Relaxed surfaces of TiGaSi (Cmcm)

Miller indices refer to the conventional cell with roughly a = 3.7 Å, b = 13.7 Å, c = 3.6 Å. A slab's termination, or an adsorbate's site, needn't be the most stable one. Unless it was free, the lattice is the bulk crystal's, which may come from another functional.

A (151) slab with N added as an adsorbate (Ga8NSi8Ti8), relaxed in RPBE with the first 13 atoms held:
25
Lattice="5.2108 0 0 -1.3726 9.487 0 0 0 22.2243" pbc="T T F"
Ga 0.773 7.052 6.599
Ti 2.022 0.217 6.898
Si 4.643 0.544 6.918
Si 0.75 2.549 7.122
Ti 3.324 2.687 7.551
Ga -0.478 5.002 7.599
Ga 2.188 5.235 7.823
Ti 3.299 7.831 8.436
Si 0.73 8.191 8.907
Si 3.362 0.779 9.24
Ti 0.727 1.014 9.427
Ga 2.003 3.467 9.835
Ga 4.636 3.531 9.889
Ti 0.687 5.978 10.249
Si 3.28 6.191 10.493
Si -0.674 8.274 10.837
Ti 1.96 8.704 11.261
Ga 4.534 1.686 11.892
Ga 1.983 1.848 12.066
Ti 3.35 4.268 12.309
Si 0.778 4.351 12.52
Si 1.999 6.514 12.58
Ti -0.605 6.713 12.921
Ga -0.673 9.38 13.236
N -0.543 4.858 13.586
